Relaxed structures: P63/mmc CuScO2(11-20) on P-31m BaSb2O6(10-12)

1 cell of CuScO2(11-20) on 1 of BaSb2O6(10-12), with [1-100] along [1-210]; the film is strained by −4.5% and −4.6% in the plane and +4.2% along its normal. The learned potential PET-MAD placed the film on the substrate, for up to three pairs of terminations. DFT then relaxed up to 6 Å on each side of the interface, with the rest of the substrate held and the rest of the film rigid, and the same atoms of each slab alone.

The strained slab of P63/mmc CuScO2(11-20) alone (24 Cu, 48 O and 24 Sc atoms), relaxed in r2SCAN+rVV10:
96
Lattice="5.3134 0 0 0 10.8561 0 0 0 32" pbc="T T F"
O 1.129 1.812 6.835
O 4.543 3.713 6.822
O 4.513 7.24 6.838
O 1.099 9.141 6.824
Cu 1.14 0.049 6.945
Cu 4.502 5.477 6.947
Sc 2.819 2.791 6.99
Sc 2.82 8.214 6.993
Sc 0.166 2.76 8.388
Sc 0.161 8.192 8.39
Cu 3.633 0.064 8.546
O 3.663 1.821 8.51
O 1.966 3.736 8.516
Cu 2.003 5.492 8.548
O 1.975 7.249 8.514
O 3.672 9.164 8.517
Cu 1.041 0.058 10.128
O 1.015 1.822 10.141
O 4.63 3.72 10.135
Cu 4.598 5.486 10.127
O 4.624 7.251 10.143
O 1.009 9.149 10.139
Sc 2.82 2.777 10.193
Sc 2.82 8.206 10.195
Cu 3.697 0.061 11.829
O 3.672 1.822 11.828
Sc 0.163 2.775 11.804
O 1.968 3.729 11.829
Cu 1.946 5.489 11.829
O 1.969 7.25 11.83
Sc 0.163 8.201 11.806
O 3.673 9.157 11.831
Cu 1.03 0.061 13.487
O 1.015 1.826 13.486
Sc 2.82 2.774 13.486
O 4.623 3.723 13.486
Cu 4.611 5.489 13.487
O 4.624 7.254 13.488
Sc 2.82 8.203 13.488
O 1.017 9.152 13.488
Cu 3.687 0.061 15.161
O 3.671 1.826 15.16
Sc 0.163 2.774 15.16
O 1.967 3.723 15.16
Cu 1.954 5.489 15.161
O 1.968 7.254 15.162
Sc 0.164 8.203 15.162
O 3.674 9.152 15.162
Cu 1.03 0.061 16.835
O 1.015 1.826 16.834
Sc 2.82 2.774 16.834
O 4.623 3.723 16.834
Cu 4.611 5.489 16.835
O 4.624 7.254 16.837
Sc 2.82 8.203 16.836
O 1.017 9.152 16.836
Cu 3.687 0.061 18.509
O 3.671 1.826 18.508
Sc 0.163 2.774 18.509
O 1.967 3.723 18.508
Cu 1.954 5.489 18.509
O 1.968 7.254 18.511
Sc 0.164 8.203 18.51
O 3.674 9.152 18.511
Cu 1.03 0.061 20.183
O 1.015 1.826 20.182
Sc 2.82 2.774 20.183
O 4.623 3.723 20.182
Cu 4.611 5.489 20.183
O 4.624 7.254 20.185
Sc 2.82 8.203 20.184
O 1.017 9.152 20.185
O 3.669 1.827 21.849
Sc 0.162 2.774 21.806
Sc 0.164 8.202 21.808
Cu 3.687 0.06 21.852
O 1.969 3.721 21.851
Cu 1.961 5.488 21.852
O 1.972 7.256 21.853
O 3.671 9.149 21.853
Cu 1.023 0.058 23.473
O 1.009 1.817 23.488
O 4.625 3.729 23.489
Cu 4.608 5.486 23.466
O 4.625 7.243 23.486
O 1.012 9.158 23.494
Sc 2.817 2.77 23.598
Sc 2.821 8.207 23.6
Cu 3.75 0.053 25.038
Sc 0.16 2.775 25.015
Cu 1.901 5.481 25.038
Sc 0.163 8.19 25.015
O 3.768 1.818 25.159
O 1.875 3.717 25.167
O 1.877 7.245 25.161
O 3.772 9.146 25.172
